Relaxed structures: P63/mmc MnBi(10-10) on Pm-3m BaNbO3(110)

1 cell of MnBi(10-10) on 1 of BaNbO3(110), with [1-210] along [001]; the film is strained by −3.6% and −4.5% in the plane and +4.5% along its normal. The learned potential PET-MAD placed the film on the substrate, for up to three pairs of terminations. DFT then relaxed up to 6 Å on each side of the interface, with the rest of the substrate held and the rest of the film rigid, and the same atoms of each slab alone.

The interface (4 Ba, 8 Bi, 8 Mn, 4 Nb and 12 O atoms), relaxed in r2SCAN+rVV10:
36
Lattice="4.0871 0 0 0 5.78 0 0 0 40.32" pbc="T T F"
O 2.045 1.558 6.831
Ba 0 2.951 7.906
Nb 2.041 0.18 8.03
O 0.003 5.768 8.065
O 2.043 4.267 9.431
O 2.044 1.361 9.6
O 0 2.889 10.923
Nb 2.045 2.888 10.924
Ba 4.085 5.751 10.921
O 2.044 1.445 12.384
O 2.044 4.335 12.384
Ba 0.001 2.881 13.784
O 0.001 5.775 13.813
Nb 2.044 5.773 13.82
O 2.045 1.392 15.286
O 2.045 4.396 15.331
O 0.003 2.891 16.573
Nb 2.046 2.853 16.567
Ba 0.003 5.77 16.911
O 0.014 5.055 19.243
Bi 2.055 2.112 19.288
Mn 0.013 3.641 20.51
Mn 0.013 0.637 20.569
Bi 2.058 5.015 22.078
Bi 0.016 2.138 23.083
Mn 2.06 0.712 24.524
Mn 2.06 3.557 24.528
Bi 0.016 5.027 25.782
Bi 2.06 2.137 27.073
Mn 0.016 0.692 28.364
Mn 0.016 3.582 28.364
Bi 2.06 5.027 29.655
Bi 0.016 2.137 30.946
Mn 2.06 0.692 32.237
Mn 2.06 3.582 32.237
Bi 0.016 5.027 33.528

The slab of Pm-3m BaNbO3(110) alone (4 Ba, 4 Nb and 12 O atoms), relaxed in r2SCAN+rVV10:
20
Lattice="4.0871 0 0 0 5.78 0 0 0 25.6" pbc="T T F"
O 2.045 1.558 7.25
Ba 0 2.951 8.325
Nb 2.041 0.18 8.449
O 0.003 5.768 8.484
O 2.043 4.267 9.851
O 2.044 1.361 10.019
O 0 2.889 11.342
Nb 2.045 2.888 11.343
Ba 4.085 5.751 11.34
O 2.044 1.445 12.803
O 2.044 4.335 12.803
Ba 0 2.854 14.233
O 0 5.771 14.274
Nb 2.044 5.77 14.256
O 2.045 4.2 15.555
O 2.043 1.343 15.757
O 0 2.823 17.118
Nb 2.041 3.058 17.131
Ba 4.086 0.049 17.252
O 2.044 4.442 18.321

The strained slab of P63/mmc MnBi(10-10) alone (8 Bi and 8 Mn atoms), relaxed in r2SCAN+rVV10:
16
Lattice="4.0871 0 0 0 5.78 0 0 0 28" pbc="T T F"
Bi 2.058 2.132 6.849
Mn 0.015 0.737 8.235
Mn 0.015 3.527 8.235
Bi 2.058 5.022 9.505
Bi 0.017 2.132 10.77
Mn 2.061 0.69 12.07
Mn 2.061 3.573 12.07
Bi 0.018 5.021 13.355
Bi 2.062 2.131 14.645
Mn 0.018 0.686 15.936
Mn 0.018 3.576 15.936
Bi 2.062 5.021 17.227
Bi 0.018 2.131 18.518
Mn 2.062 0.686 19.809
Mn 2.062 3.576 19.809
Bi 0.018 5.021 21.1
